Relaxed structures from a DFT study of cyclo[CH(SiCl3)CHCHCHCH] adsorbed on Si-terminated IrSi(011) (axes b < a < c)

They can include metastable forms and reference structures, such as a clean host or a free molecule. Learned potentials proposed many of the starting structures, and made any amorphous part.

A slab (C5Cl3H5Ir48Si49), relaxed in rev-vdW-DF2 with the first 48 atoms held:
110
Lattice="13.176 0 0 -5.5698 11.9409 0 0 0 25" pbc="T T F"
Si 6.923 2.416 6
Si -0.296 2.818 6
Si 2.237 5.401 6
Si 8.194 5.803 6
Si -2.449 8.386 6
Si 3.507 8.788 6
Si 6.04 11.371 6
Si -1.179 11.774 6
Ir 0.398 0.6 6.788
Ir 4.62 2.107 6.788
Ir 8.888 3.585 6.788
Ir -0.066 5.092 6.788
Ir 4.201 6.571 6.788
Ir 8.423 8.078 6.788
Ir -0.485 9.556 6.788
Ir 3.737 11.063 6.788
Ir 6.696 0.194 7.05
Ir 10.963 1.672 7.05
Ir 2.009 3.179 7.05
Ir 6.277 4.657 7.05
Ir -2.677 6.164 7.05
Ir 1.59 7.643 7.05
Ir 5.812 9.15 7.05
Ir -3.096 10.628 7.05
Si 2.703 0.961 7.837
Si 8.66 1.364 7.837
Si 11.193 3.947 7.837
Si 3.973 4.349 7.837
Si 6.506 6.932 7.837
Si -0.713 7.334 7.837
Si 1.82 9.917 7.837
Si 7.777 10.319 7.837
Si 12.434 0.724 8.916
Si 5.215 1.126 8.916
Si 7.747 3.709 8.916
Si 0.528 4.111 8.916
Si 3.061 6.694 8.916
Si 9.018 7.096 8.916
Si -1.625 9.68 8.916
Si 4.331 10.082 8.916
Ir 10.131 0.415 9.704
Ir 1.222 1.894 9.704
Ir 5.444 3.401 9.704
Ir 9.712 4.879 9.704
Ir 0.758 6.386 9.704
Ir 5.025 7.864 9.704
Ir -3.929 9.371 9.704
Ir 0.339 10.849 9.704
Ir 7.527 1.504 9.915
Ir -1.367 2.988 9.94
Ir 2.832 4.489 9.899
Ir 7.11 5.956 9.908
Ir -1.85 7.482 9.885
Ir 2.425 8.945 9.907
Ir 6.637 10.46 9.911
Ir -2.26 11.926 9.904
Si 3.527 2.263 10.722
Si -1.153 5.269 10.716
Si 4.808 5.636 10.726
Si 7.307 8.24 10.723
Si 0.136 8.612 10.725
Si 2.624 11.226 10.744
Si -4.556 11.598 10.728
Si 9.505 2.645 10.762
Si 0.073 2.066 11.861
Si 6.137 2.469 11.886
Si 8.584 5.073 11.898
Si 1.353 5.452 11.917
Si 3.869 8.088 11.88
Si -3.275 8.435 11.854
Si -0.781 11.084 11.881
Si 5.221 11.435 11.888
Ir -2.531 6.218 12.442
Ir 2.15 3.215 12.513
Ir 6.839 0.258 12.6
Ir 10.927 1.801 12.585
Ir 6.261 4.819 12.564
Ir 1.551 7.78 12.559
Ir 5.939 9.209 12.565
Ir -3.099 10.776 12.563
Ir -1.052 8.824 12.745
Ir 4.19 1.319 12.791
Ir 8.361 2.871 12.807
Ir -0.542 4.188 12.777
Ir 3.634 5.837 12.771
Ir 7.976 7.276 12.773
Ir 3.289 10.269 12.795
Ir 7.47 11.798 12.789
Si 9.083 0.615 13.445
Si 1.853 1.018 13.398
Si 4.387 3.61 13.384
Si 5.625 6.998 13.396
Si 8.196 9.556 13.403
Si 0.943 9.957 13.402
Si 10.298 4.09 13.62
Si -0.408 6.639 13.568
H 1.12 4.284 15.044
C 0.059 4.537 15.007
C -0.959 3.587 15.141
H -0.793 2.511 15.198
C -0.437 5.928 15.347
H -2.601 6.428 15.424
C 10.897 4.24 15.454
C -1.896 5.694 15.862
H 0.218 6.465 16.051
H 10.272 3.688 16.17
Si -2.002 5.937 17.711
Cl -1.462 7.86 18.189
Cl 9.251 5.604 18.348
Cl -0.749 4.636 18.693

A slab (C5Cl3H5Ir48Si49), relaxed in rev-vdW-DF2 with the first 48 atoms held:
110
Lattice="13.176 0 0 -5.5698 11.9409 0 0 0 25" pbc="T T F"
Si 6.923 2.416 6
Si -0.296 2.818 6
Si 2.237 5.401 6
Si 8.194 5.803 6
Si -2.449 8.386 6
Si 3.507 8.788 6
Si 6.04 11.371 6
Si -1.179 11.774 6
Ir 0.398 0.6 6.788
Ir 4.62 2.107 6.788
Ir 8.888 3.585 6.788
Ir -0.066 5.092 6.788
Ir 4.201 6.571 6.788
Ir 8.423 8.078 6.788
Ir -0.485 9.556 6.788
Ir 3.737 11.063 6.788
Ir 6.696 0.194 7.05
Ir 10.963 1.672 7.05
Ir 2.009 3.179 7.05
Ir 6.277 4.657 7.05
Ir -2.677 6.164 7.05
Ir 1.59 7.643 7.05
Ir 5.812 9.15 7.05
Ir -3.096 10.628 7.05
Si 2.703 0.961 7.837
Si 8.66 1.364 7.837
Si 11.193 3.947 7.837
Si 3.973 4.349 7.837
Si 6.506 6.932 7.837
Si -0.713 7.334 7.837
Si 1.82 9.917 7.837
Si 7.777 10.319 7.837
Si 12.434 0.724 8.916
Si 5.215 1.126 8.916
Si 7.747 3.709 8.916
Si 0.528 4.111 8.916
Si 3.061 6.694 8.916
Si 9.018 7.096 8.916
Si -1.625 9.68 8.916
Si 4.331 10.082 8.916
Ir 10.131 0.415 9.704
Ir 1.222 1.894 9.704
Ir 5.444 3.401 9.704
Ir 9.712 4.879 9.704
Ir 0.758 6.386 9.704
Ir 5.025 7.864 9.704
Ir -3.929 9.371 9.704
Ir 0.339 10.849 9.704
Ir 7.519 1.49 9.916
Ir -1.378 2.967 9.898
Ir 2.829 4.473 9.904
Ir -1.857 7.466 9.905
Ir 2.43 8.945 9.902
Ir 6.63 10.464 9.946
Ir -2.248 11.935 9.889
Ir 7.142 6.002 9.973
Si 3.506 2.263 10.745
Si 9.505 2.635 10.719
Si -1.172 5.24 10.73
Si 4.812 5.639 10.688
Si 0.127 8.618 10.712
Si 2.626 11.211 10.745
Si -4.528 11.608 10.673
Si 7.286 8.288 10.753
Si 0.097 2.121 11.872
Si 6.113 2.399 11.883
Si 8.575 5.003 11.86
Si 1.404 5.412 11.868
Si 3.925 8.043 11.903
Si -3.303 8.401 11.903
Si -0.772 11.052 11.87
Si 5.207 11.372 11.872
Ir 10.961 1.79 12.537
Ir 6.231 4.728 12.47
Ir -2.548 6.18 12.544
Ir 1.58 7.767 12.526
Ir -3.091 10.764 12.483
Ir 6.84 0.214 12.607
Ir 2.142 3.208 12.592
Ir 3.633 5.781 12.701
Ir 7.95 7.126 12.734
Ir 5.956 9.169 12.675
Ir 7.449 11.785 12.664
Ir 4.173 1.278 12.787
Ir 8.358 2.802 12.782
Ir -0.513 4.282 12.802
Ir -1.038 8.796 12.76
Ir 3.296 10.23 12.802
Si 9.094 0.576 13.422
Si 1.818 0.974 13.392
Si 4.396 3.566 13.415
Si 10.333 3.969 13.414
Si -0.302 6.575 13.391
Si 0.944 9.938 13.411
Si 5.589 6.881 13.507
Si 8.22 9.65 13.451
C 8.228 7.528 14.9
C 6.25 8.874 14.91
H 9.278 7.322 15.14
C 7.779 8.969 15.115
H 7.18 5.633 15.312
C 5.862 7.419 15.285
H 5.655 9.664 15.381
C 7.184 6.693 15.642
H 5.03 7.316 15.994
H 8.089 9.432 16.065
Si 7.495 6.517 17.488
Cl 9.397 5.798 17.799
Cl 6.142 5.157 18.225
Cl 7.271 8.264 18.547

A slab (C5Cl3H5Ir48Si49), relaxed in rev-vdW-DF2 with the first 48 atoms held:
110
Lattice="13.176 0 0 -5.5698 11.9409 0 0 0 25" pbc="T T F"
Si 6.923 2.416 6
Si -0.296 2.818 6
Si 2.237 5.401 6
Si 8.194 5.803 6
Si -2.449 8.386 6
Si 3.507 8.788 6
Si 6.04 11.371 6
Si -1.179 11.774 6
Ir 0.398 0.6 6.788
Ir 4.62 2.107 6.788
Ir 8.888 3.585 6.788
Ir -0.066 5.092 6.788
Ir 4.201 6.571 6.788
Ir 8.423 8.078 6.788
Ir -0.485 9.556 6.788
Ir 3.737 11.063 6.788
Ir 6.696 0.194 7.05
Ir 10.963 1.672 7.05
Ir 2.009 3.179 7.05
Ir 6.277 4.657 7.05
Ir -2.677 6.164 7.05
Ir 1.59 7.643 7.05
Ir 5.812 9.15 7.05
Ir -3.096 10.628 7.05
Si 2.703 0.961 7.837
Si 8.66 1.364 7.837
Si 11.193 3.947 7.837
Si 3.973 4.349 7.837
Si 6.506 6.932 7.837
Si -0.713 7.334 7.837
Si 1.82 9.917 7.837
Si 7.777 10.319 7.837
Si 12.434 0.724 8.916
Si 5.215 1.126 8.916
Si 7.747 3.709 8.916
Si 0.528 4.111 8.916
Si 3.061 6.694 8.916
Si 9.018 7.096 8.916
Si -1.625 9.68 8.916
Si 4.331 10.082 8.916
Ir 10.131 0.415 9.704
Ir 1.222 1.894 9.704
Ir 5.444 3.401 9.704
Ir 9.712 4.879 9.704
Ir 0.758 6.386 9.704
Ir 5.025 7.864 9.704
Ir -3.929 9.371 9.704
Ir 0.339 10.849 9.704
Ir -1.369 2.979 9.909
Ir 2.838 4.49 9.912
Ir 7.116 5.961 9.911
Ir -1.847 7.473 9.911
Ir 2.427 8.949 9.908
Ir 6.641 10.462 9.909
Ir -2.248 11.934 9.909
Ir 7.52 1.503 9.973
Si 3.508 2.278 10.727
Si 9.549 2.636 10.735
Si 4.829 5.629 10.745
Si 7.325 8.239 10.739
Si 0.133 8.627 10.744
Si 2.599 11.25 10.744
Si -4.547 11.607 10.733
Si -1.174 5.258 10.756
Si 0.112 2.145 11.884
Si 6.142 2.514 11.859
Si 8.618 5.13 11.892
Si 1.454 5.464 11.887
Si 3.924 8.086 11.864
Si -3.21 8.464 11.886
Si -0.684 11.086 11.921
Si 5.245 11.476 11.891
Ir 1.616 7.792 12.543
Ir 10.997 1.84 12.604
Ir 2.162 3.267 12.595
Ir 6.313 4.834 12.602
Ir -2.51 6.262 12.608
Ir 5.964 9.246 12.559
Ir -3.049 10.803 12.564
Ir 8.402 2.867 12.74
Ir 3.302 10.276 12.7
Ir 6.83 0.373 12.77
Ir 4.186 1.356 12.775
Ir -0.486 4.329 12.814
Ir 3.703 5.862 12.806
Ir 8.011 7.322 12.808
Ir -0.961 8.866 12.8
Ir 7.5 11.826 12.796
Si 1.861 1.046 13.405
Si 4.419 3.63 13.41
Si 10.35 4.024 13.425
Si -0.254 6.615 13.421
Si 5.679 7.033 13.41
Si 8.234 9.604 13.395
Si 9.182 0.576 13.619
Si 1.083 9.899 13.629
C 6.159 0 14.972
H 5.087 0.202 15.027
C 7.139 1.009 14.989
H 6.898 2.073 15.063
C 8.486 0.459 15.416
C 1.151 10.607 15.405
H 3.342 10.223 15.527
C 2.596 10.949 15.903
H 9.005 1.097 16.147
H 0.519 10.082 16.136
Si 2.681 10.842 17.767
Cl 2.23 8.938 18.389
Cl 4.564 11.331 18.419
Cl 6.902 0.205 18.61

A slab (C5Cl3H5Ir48Si49), relaxed in rev-vdW-DF2 with the first 48 atoms held:
110
Lattice="13.176 0 0 -5.5698 11.9409 0 0 0 25" pbc="T T F"
Si 6.923 2.416 6
Si -0.296 2.818 6
Si 2.237 5.401 6
Si 8.194 5.803 6
Si -2.449 8.386 6
Si 3.507 8.788 6
Si 6.04 11.371 6
Si -1.179 11.774 6
Ir 0.398 0.6 6.788
Ir 4.62 2.107 6.788
Ir 8.888 3.585 6.788
Ir -0.066 5.092 6.788
Ir 4.201 6.571 6.788
Ir 8.423 8.078 6.788
Ir -0.485 9.556 6.788
Ir 3.737 11.063 6.788
Ir 6.696 0.194 7.05
Ir 10.963 1.672 7.05
Ir 2.009 3.179 7.05
Ir 6.277 4.657 7.05
Ir -2.677 6.164 7.05
Ir 1.59 7.643 7.05
Ir 5.812 9.15 7.05
Ir -3.096 10.628 7.05
Si 2.703 0.961 7.837
Si 8.66 1.364 7.837
Si 11.193 3.947 7.837
Si 3.973 4.349 7.837
Si 6.506 6.932 7.837
Si -0.713 7.334 7.837
Si 1.82 9.917 7.837
Si 7.777 10.319 7.837
Si 12.434 0.724 8.916
Si 5.215 1.126 8.916
Si 7.747 3.709 8.916
Si 0.528 4.111 8.916
Si 3.061 6.694 8.916
Si 9.018 7.096 8.916
Si -1.625 9.68 8.916
Si 4.331 10.082 8.916
Ir 10.131 0.415 9.704
Ir 1.222 1.894 9.704
Ir 5.444 3.401 9.704
Ir 9.712 4.879 9.704
Ir 0.758 6.386 9.704
Ir 5.025 7.864 9.704
Ir -3.929 9.371 9.704
Ir 0.339 10.849 9.704
Ir 7.521 1.498 9.908
Ir -1.374 2.974 9.911
Ir 2.844 4.503 9.941
Ir 7.121 5.964 9.885
Ir -1.854 7.471 9.904
Ir 2.429 8.942 9.899
Ir 6.64 10.457 9.907
Ir -2.26 11.935 9.915
Si 9.507 2.642 10.723
Si -1.181 5.252 10.728
Si 4.821 5.66 10.717
Si 7.305 8.241 10.725
Si 0.118 8.631 10.722
Si 2.634 11.217 10.727
Si -4.553 11.602 10.745
Si 3.508 2.269 10.763
Si 0.109 2.103 11.888
Si 6.097 2.461 11.898
Si 8.587 5.077 11.854
Si 1.4 5.417 11.861
Si 3.927 8.009 11.916
Si -3.242 8.456 11.881
Si -0.798 11.084 11.886
Si 5.253 11.404 11.88
Ir 6.263 4.813 12.443
Ir 1.563 7.786 12.513
Ir 6.849 0.249 12.564
Ir 10.963 1.813 12.566
Ir 2.141 3.202 12.586
Ir -2.542 6.225 12.563
Ir 5.953 9.173 12.559
Ir -3.098 10.786 12.601
Ir 8 7.255 12.746
Ir 4.196 1.329 12.808
Ir 8.351 2.841 12.774
Ir -0.513 4.294 12.789
Ir 3.583 5.758 12.777
Ir -1.017 8.833 12.792
Ir 3.312 10.24 12.771
Ir 7.475 11.801 12.795
Si 9.093 0.593 13.396
Si 1.846 1.028 13.445
Si 10.324 4.005 13.403
Si -0.302 6.588 13.398
Si 8.184 9.542 13.402
Si 0.975 9.98 13.384
Si 4.481 3.6 13.622
Si 5.748 6.915 13.568
C 3.643 6.452 15.004
H 2.966 7.307 15.042
C 3.212 5.127 15.14
H 2.167 4.822 15.198
C 5.113 6.591 15.347
H 6.481 4.841 15.43
C 4.362 4.208 15.456
C 5.516 5.17 15.864
H 5.321 7.413 16.049
H 4.125 3.409 16.172
Si 5.776 5.185 17.714
Cl 7.297 6.48 18.188
Cl 6.274 3.303 18.367
Cl 4.069 5.788 18.688

A slab (C5Cl3H5Ir48Si49), relaxed in rev-vdW-DF2 with the first 48 atoms held:
110
Lattice="13.176 0 0 -5.5698 11.9409 0 0 0 25" pbc="T T F"
Si 6.923 2.416 6
Si -0.296 2.818 6
Si 2.237 5.401 6
Si 8.194 5.803 6
Si -2.449 8.386 6
Si 3.507 8.788 6
Si 6.04 11.371 6
Si -1.179 11.774 6
Ir 0.398 0.6 6.788
Ir 4.62 2.107 6.788
Ir 8.888 3.585 6.788
Ir -0.066 5.092 6.788
Ir 4.201 6.571 6.788
Ir 8.423 8.078 6.788
Ir -0.485 9.556 6.788
Ir 3.737 11.063 6.788
Ir 6.696 0.194 7.05
Ir 10.963 1.672 7.05
Ir 2.009 3.179 7.05
Ir 6.277 4.657 7.05
Ir -2.677 6.164 7.05
Ir 1.59 7.643 7.05
Ir 5.812 9.15 7.05
Ir -3.096 10.628 7.05
Si 2.703 0.961 7.837
Si 8.66 1.364 7.837
Si 11.193 3.947 7.837
Si 3.973 4.349 7.837
Si 6.506 6.932 7.837
Si -0.713 7.334 7.837
Si 1.82 9.917 7.837
Si 7.777 10.319 7.837
Si 12.434 0.724 8.916
Si 5.215 1.126 8.916
Si 7.747 3.709 8.916
Si 0.528 4.111 8.916
Si 3.061 6.694 8.916
Si 9.018 7.096 8.916
Si -1.625 9.68 8.916
Si 4.331 10.082 8.916
Ir 10.131 0.415 9.704
Ir 1.222 1.894 9.704
Ir 5.444 3.401 9.704
Ir 9.712 4.879 9.704
Ir 0.758 6.386 9.704
Ir 5.025 7.864 9.704
Ir -3.929 9.371 9.704
Ir 0.339 10.849 9.704
Ir 7.521 1.505 9.911
Ir -1.377 2.971 9.904
Ir 2.841 4.489 9.915
Ir 7.123 5.973 9.94
Ir -1.855 7.474 9.899
Ir 2.424 8.942 9.908
Ir 6.639 10.467 9.885
Ir -2.261 11.93 9.906
Si 3.508 2.271 10.745
Si 9.504 2.642 10.729
Si -1.16 5.249 10.722
Si 7.336 8.254 10.717
Si 0.121 8.621 10.727
Si 2.62 11.225 10.723
Si -4.551 11.597 10.725
Si 4.818 5.63 10.762
Si 0.103 2.13 11.881
Si 6.105 2.481 11.888
Si 8.563 5.052 11.861
Si 1.451 5.455 11.886
Si 3.898 8.059 11.898
Si -3.333 8.437 11.917
Si -0.817 11.074 11.88
Si 5.215 11.421 11.854
Ir 5.959 9.204 12.442
Ir -2.536 6.201 12.514
Ir 6.823 0.254 12.566
Ir 10.96 1.821 12.563
Ir 2.153 3.244 12.601
Ir 6.241 4.787 12.586
Ir 1.575 7.805 12.564
Ir -3.135 10.766 12.559
Ir 7.438 11.81 12.746
Ir 4.174 1.315 12.795
Ir 8.354 2.843 12.789
Ir -0.496 4.305 12.792
Ir 3.675 5.857 12.807
Ir 7.949 7.175 12.778
Ir -1.052 8.823 12.771
Ir 3.29 10.262 12.774
Si 9.08 0.601 13.403
Si 1.827 1.002 13.402
Si 4.396 3.601 13.445
Si 10.343 4.004 13.399
Si -0.299 6.596 13.384
Si 0.939 9.984 13.396
Si 5.612 7.076 13.621
Si 8.083 9.625 13.567
H 9.61 7.271 15.045
C 8.549 7.523 15.007
C 7.53 6.574 15.143
H 7.695 5.498 15.201
C 8.054 8.916 15.347
H 5.89 9.416 15.419
C 6.211 7.228 15.455
C 6.594 8.682 15.86
H 8.709 9.452 16.051
H 5.586 6.678 16.173
Si 6.487 8.936 17.707
Cl 7.013 10.867 18.17
Cl 4.568 8.595 18.351
Cl 7.751 7.653 18.698
